Relaxed structures from a DFT study of Cl on O's site next to interstitial H in Al2O3 (R-3c)

They can include metastable forms and reference structures, such as a clean host or a free molecule. Learned potentials proposed many of the starting structures, and made any amorphous part.

A periodic cell (Al76ClHO113, charge +2), relaxed in r2SCAN:
191
Lattice="4.7594 10.9914 -4.332 7.1392 -9.6175 -4.332 -11.8986 -1.3739 -4.332" pbc="T T T"
O -0.705 -1.489 -11.9
O 1.662 0.106 -11.91
O -0.93 1.353 -11.917
Al 0.014 -0.004 -11.074
Al 0.013 -2.748 -10.586
Al -2.373 1.367 -10.584
Al 2.363 1.388 -10.587
O -1.657 -5.387 -9.751
O 0.93 -4.117 -9.75
O -1.649 -2.868 -9.758
O 3.118 -2.856 -9.757
O 0.749 -1.263 -9.753
O -1.45 -0.013 -9.759
O 0.916 4.085 -9.753
O -1.637 5.376 -9.755
O -3.838 -4.135 -9.748
O -4.033 -1.264 -9.745
O 3.329 -0.01 -9.746
O -4.025 1.253 -9.745
O 0.732 1.255 -9.746
O 5.459 1.273 -9.686
O -1.653 2.851 -9.749
O 3.104 2.861 -9.74
O -3.838 4.121 -9.749
Al -4.776 -5.52 -8.95
Al -2.379 -1.387 -8.953
Al -2.35 6.923 -8.97
Al 0.001 -5.48 -8.911
Al 2.39 -1.381 -8.908
Al -4.756 2.744 -8.908
Al -0.008 2.731 -8.902
Al 4.742 2.783 -8.88
Al 7.137 -1.383 -8.7
Al -4.769 -8.269 -8.432
Al -2.385 -4.142 -8.419
Al 2.387 -4.127 -8.435
Al -4.75 0.002 -8.415
Al 0.028 0 -8.441
Al 9.573 -0.013 -8.388
Al 4.732 0.066 -8.378
Al -2.383 4.125 -8.436
Al 2.372 4.119 -8.42
Al -4.749 8.239 -8.435
O -0.948 -9.589 -7.573
O -3.124 -8.36 -7.581
O -5.516 -6.802 -7.603
O -0.751 -6.739 -7.575
O -3.318 -5.526 -7.595
O 1.451 -5.482 -7.583
O -5.51 -4.308 -7.647
O -0.728 -4.236 -7.587
O 4.034 -4.237 -7.6
O -3.121 -2.665 -7.589
O 6.417 -2.656 -7.566
O 1.683 -2.637 -7.59
O -5.683 -1.372 -7.611
O -0.858 -1.411 -7.626
O 3.874 -1.371 -7.613
O 8.602 -1.362 -7.559
O -3.066 -0.121 -7.598
O 1.669 -0.111 -7.587
O 6.389 -0.117 -7.563
O -5.482 1.48 -7.571
O -0.722 1.472 -7.585
O 4.011 1.512 -7.558
O 8.77 1.453 -7.604
O -3.301 2.748 -7.583
O 1.451 2.753 -7.57
O 6.208 2.753 -7.567
O -5.485 4.009 -7.583
O -0.735 3.993 -7.585
O 4.022 4.022 -7.572
O 8.781 3.991 -7.574
O -7.861 5.607 -7.579
O -3.091 5.616 -7.592
O 1.653 5.616 -7.578
O -5.669 6.868 -7.587
O -0.851 6.854 -7.6
O -3.08 8.136 -7.592
Al -0.011 8.287 -6.885
Al -4.883 -2.842 -6.844
Al 0.061 -2.792 -6.751
Al -4.761 5.492 -6.756
Al -7.168 -6.887 -6.745
Al -2.387 -6.878 -6.736
Al 2.372 -6.817 -6.716
Al 4.746 -2.762 -6.744
Al 9.534 -2.756 -6.733
Al -7.141 1.381 -6.738
Al -2.377 1.383 -6.744
Al 2.37 1.383 -6.725
Al 7.132 1.385 -6.727
Al 0.012 5.423 -6.741
Al 4.775 5.49 -6.736
Al -2.457 9.661 -6.742
Al -2.167 -1.358 -6.382
Al -4.787 -5.63 -6.338
Al -0.015 -5.5 -6.254
Al 4.755 -5.51 -6.261
Al -7.152 -1.373 -6.261
Al 2.386 -1.362 -6.257
Al -9.526 2.745 -6.258
Al -0.002 2.731 -6.255
Al -4.764 2.761 -6.264
Al -2.418 6.815 -6.285
Al 7.138 6.875 -6.255
Al 2.33 -9.549 -6.186
Al 7.133 -1.382 -6.167
Al 4.753 2.753 -6.236
Al 2.45 6.876 -6.234
O -6.294 -2.807 -5.597
O -4.032 -4.168 -5.46
O 0.703 6.878 -5.497
O -1.504 8.3 -5.541
O 0.821 9.527 -5.5
O 3.093 -8.119 -5.386
O 0.913 -6.853 -5.398
O 5.672 -6.886 -5.42
O -1.662 -5.604 -5.41
O 3.108 -5.606 -5.412
O 7.857 -5.617 -5.432
O -8.798 -4.009 -5.421
O 0.737 -4.017 -5.422
O 5.475 -4.024 -5.443
O -1.435 -2.765 -5.425
O 3.296 -2.754 -5.436
O -8.796 -1.481 -5.416
O 0.734 -1.486 -5.425
O 5.479 -1.494 -5.414
O -6.435 0.132 -5.381
O -1.617 0.122 -5.432
O 3.108 0.123 -5.427
O -8.617 1.381 -5.41
O -3.848 1.404 -5.388
O 0.926 1.383 -5.41
O 5.681 1.375 -5.416
O -6.419 2.645 -5.411
O -1.65 2.636 -5.415
O 3.105 2.646 -5.402
O -4.028 4.241 -5.427
O 5.488 4.234 -5.407
O 0.729 4.257 -5.416
O -1.444 5.492 -5.42
O 3.303 5.499 -5.406
O 5.488 6.756 -5.416
O 3.12 8.373 -5.381
Cl -3.989 -1.535 -5.277
H -4.641 -4.048 -4.696
Al 4.751 -8.243 -4.565
Al 2.378 -4.127 -4.574
Al -9.533 -0.006 -4.576
Al 0.02 0.009 -4.571
Al 4.747 0.005 -4.576
Al -2.391 4.115 -4.577
Al 2.385 4.125 -4.566
Al 4.787 8.24 -4.567
Al -2.349 -4.124 -4.548
Al -4.871 0.214 -4.439
Al 2.371 -6.868 -4.071
Al 4.722 -2.758 -4.11
Al 0.019 -2.744 -4.1
Al -7.214 1.417 -4.092
Al -2.373 1.385 -4.084
Al 2.385 1.384 -4.082
Al -0.027 5.459 -4.074
Al 4.764 5.495 -4.084
O 3.829 -4.129 -3.255
O 1.651 -2.86 -3.257
O -0.719 -1.258 -3.258
O 3.994 -1.254 -3.306
O 1.458 0.007 -3.25
O 1.644 2.869 -3.25
O -0.931 4.103 -3.254
O 1.637 5.408 -3.275
O 1.652 -5.383 -3.244
O -0.91 -4.115 -3.245
O -3.07 -2.856 -3.162
O -3.326 0.055 -3.191
O -5.556 1.331 -3.19
O -0.732 1.255 -3.244
O 4.032 1.27 -3.24
O -3.122 2.863 -3.245
O 3.831 4.129 -3.243
O -5.543 -1.181 -3.144
Al 2.383 -1.375 -2.42
Al -2.321 -1.321 -2.404
Al -0.004 2.739 -2.409
Al 0.016 0.001 -1.922
O 0.921 -1.372 -1.086
O -1.672 -0.127 -1.077
O 0.721 1.479 -1.081

A periodic cell (Al76ClHO113), relaxed in r2SCAN:
191
Lattice="4.7594 10.9914 -4.332 7.1392 -9.6175 -4.332 -11.8986 -1.3739 -4.332" pbc="T T T"
O -0.727 -1.492 -11.907
O 1.63 0.098 -11.924
O -0.923 1.377 -11.909
Al -0.006 -0.001 -11.07
Al 0.004 -2.742 -10.588
Al -2.38 1.372 -10.569
Al 2.377 1.377 -10.592
O -1.664 -5.381 -9.757
O 3.115 -2.85 -9.751
O 0.744 -1.261 -9.752
O -1.431 -0.005 -9.763
O 3.315 0.01 -9.762
O 5.522 1.265 -9.753
O 3.126 2.862 -9.761
O -3.839 -4.12 -9.738
O 0.924 -4.111 -9.742
O -1.643 -2.861 -9.747
O -4.03 -1.271 -9.722
O 5.497 -1.262 -9.739
O -4.021 1.261 -9.728
O 0.738 1.264 -9.749
O -1.646 2.859 -9.736
O -3.836 4.123 -9.742
O 0.925 4.111 -9.748
O -1.654 5.382 -9.737
Al -4.757 -5.488 -8.893
Al -0.01 -5.471 -8.918
Al -2.368 -1.368 -8.923
Al 2.392 -1.359 -8.913
Al 7.139 -1.399 -8.876
Al -4.765 2.746 -8.929
Al 0.004 2.742 -8.901
Al 4.778 2.75 -8.904
Al -2.376 6.873 -8.902
Al -4.778 -8.234 -8.421
Al -2.384 -4.12 -8.424
Al 2.392 -4.099 -8.431
Al 0.008 -0.005 -8.424
Al 4.778 0.002 -8.426
Al 9.524 -0.007 -8.401
Al -2.379 4.12 -8.414
Al 2.389 4.117 -8.421
Al -4.761 8.229 -8.425
Al -4.754 -0.017 -8.243
O -5.76 -1.516 -7.655
O -5.562 1.599 -7.654
O -0.977 -9.619 -7.603
O -3.128 -8.356 -7.586
O -5.495 -6.761 -7.571
O -0.779 -6.742 -7.612
O -3.309 -5.496 -7.582
O 1.468 -5.45 -7.554
O -5.496 -4.254 -7.575
O -0.727 -4.237 -7.584
O 4.04 -4.222 -7.577
O -3.102 -2.643 -7.584
O 1.666 -2.629 -7.583
O 6.413 -2.641 -7.58
O -0.879 -1.402 -7.587
O 3.841 -1.367 -7.592
O 8.601 -1.38 -7.564
O -2.963 -0.109 -7.639
O 1.659 -0.108 -7.592
O 6.418 -0.112 -7.566
O -0.706 1.489 -7.579
O 4.039 1.486 -7.594
O 8.789 1.48 -7.562
O 1.469 2.748 -7.586
O 6.221 2.739 -7.56
O -3.305 2.752 -7.578
O -0.725 4.01 -7.581
O 4.039 4.009 -7.592
O 8.798 4.013 -7.555
O -5.488 4.052 -7.585
O -7.868 5.606 -7.579
O -3.103 5.611 -7.575
O 1.655 5.596 -7.581
O -5.683 6.874 -7.579
O -0.92 6.866 -7.575
O -3.109 8.136 -7.583
Al -7.176 1.38 -6.826
Al 2.388 1.372 -6.754
Al -2.369 9.626 -6.759
Al -7.14 -6.863 -6.725
Al -2.405 -6.865 -6.732
Al -4.759 -2.789 -6.741
Al 0.027 -2.759 -6.743
Al 4.76 -2.733 -6.743
Al 9.522 -2.742 -6.737
Al -2.351 1.388 -6.734
Al 7.144 1.366 -6.666
Al -4.754 5.514 -6.743
Al 0.003 5.491 -6.742
Al 4.759 5.496 -6.742
Al 2.496 -6.628 -6.581
H -4.78 -0.027 -6.61
Al -0.013 -5.484 -6.254
Al -7.197 -1.415 -6.304
Al -2.327 -1.398 -6.286
Al 2.38 -1.373 -6.263
Al 0.01 2.749 -6.255
Al 4.764 2.743 -6.253
Al -9.575 2.779 -6.294
Al -4.779 2.785 -6.289
Al -2.37 6.875 -6.254
Al 2.38 6.864 -6.255
Al 2.477 -9.728 -6.205
Al -4.768 -5.512 -6.247
Al 4.836 -5.459 -6.247
Al 7.141 -1.37 -6.239
Al 7.139 6.869 -6.238
O -8.74 1.364 -5.48
O -6.484 2.649 -5.463
O 3.119 -8.113 -5.385
O 5.682 -6.866 -5.404
O 0.95 -6.825 -5.392
O -1.652 -5.611 -5.419
O 7.845 -5.601 -5.419
O -4.038 -4.053 -5.407
O -8.796 -4.015 -5.403
O 0.743 -4.013 -5.412
O 5.504 -3.993 -5.406
O -1.438 -2.769 -5.419
O -6.22 -2.741 -5.417
O 3.299 -2.744 -5.415
O -3.94 -1.62 -5.382
O -8.83 -1.503 -5.429
O 0.734 -1.488 -5.416
O 5.472 -1.499 -5.439
O -6.599 0.113 -5.429
O -1.656 0.102 -5.41
O 3.103 0.11 -5.435
O 0.921 1.367 -5.423
O 5.676 1.378 -5.403
O -3.789 1.464 -5.387
O -1.627 2.644 -5.405
O 3.105 2.637 -5.431
O -4.039 4.242 -5.406
O 0.731 4.236 -5.423
O 5.481 4.252 -5.437
O -1.458 5.494 -5.413
O 3.298 5.497 -5.422
O 0.729 6.751 -5.411
O 5.486 6.763 -5.414
O 3.12 8.342 -5.412
O 0.953 9.563 -5.374
O 3.184 -5.543 -5.348
Al -4.783 -0.071 -5.072
Al 4.767 -8.249 -4.555
Al -2.385 -4.129 -4.573
Al -9.606 -0.056 -4.587
Al -0.006 -0.003 -4.579
Al 4.755 -0.008 -4.61
Al -2.376 4.118 -4.574
Al 2.377 4.122 -4.596
Al 4.757 8.24 -4.571
Al 2.384 -4.091 -4.54
Al -7.454 1.396 -4.249
Al -0.005 -2.758 -4.098
Al -4.749 -2.749 -4.063
Al 4.756 -2.742 -4.087
Al -2.402 1.356 -4.055
Al 2.359 1.37 -4.112
Al 0 5.496 -4.098
Al 4.759 5.504 -4.097
Al 2.388 -6.886 -4.014
O -0.918 -4.131 -3.255
O -0.72 -1.275 -3.252
O 3.974 -1.284 -3.257
O 1.442 0.001 -3.255
O 4.006 1.254 -3.287
Cl -5.523 1.358 -3.324
O 1.624 2.863 -3.278
O 3.803 4.132 -3.276
O 1.641 5.396 -3.253
O 1.661 -5.381 -3.235
O 3.839 -4.107 -3.228
O -3.097 -2.883 -3.229
O 1.637 -2.867 -3.244
O -5.484 -1.278 -3.246
O -3.259 -0.015 -3.184
O -0.738 1.256 -3.247
O -3.081 2.896 -3.208
O -0.908 4.129 -3.244
Al -2.348 -1.399 -2.407
Al 2.344 -1.383 -2.411
Al -0.005 2.734 -2.416
Al -0.019 -0.01 -1.931
O 0.907 -1.382 -1.088
O -1.646 -0.125 -1.058
O 0.691 1.476 -1.092
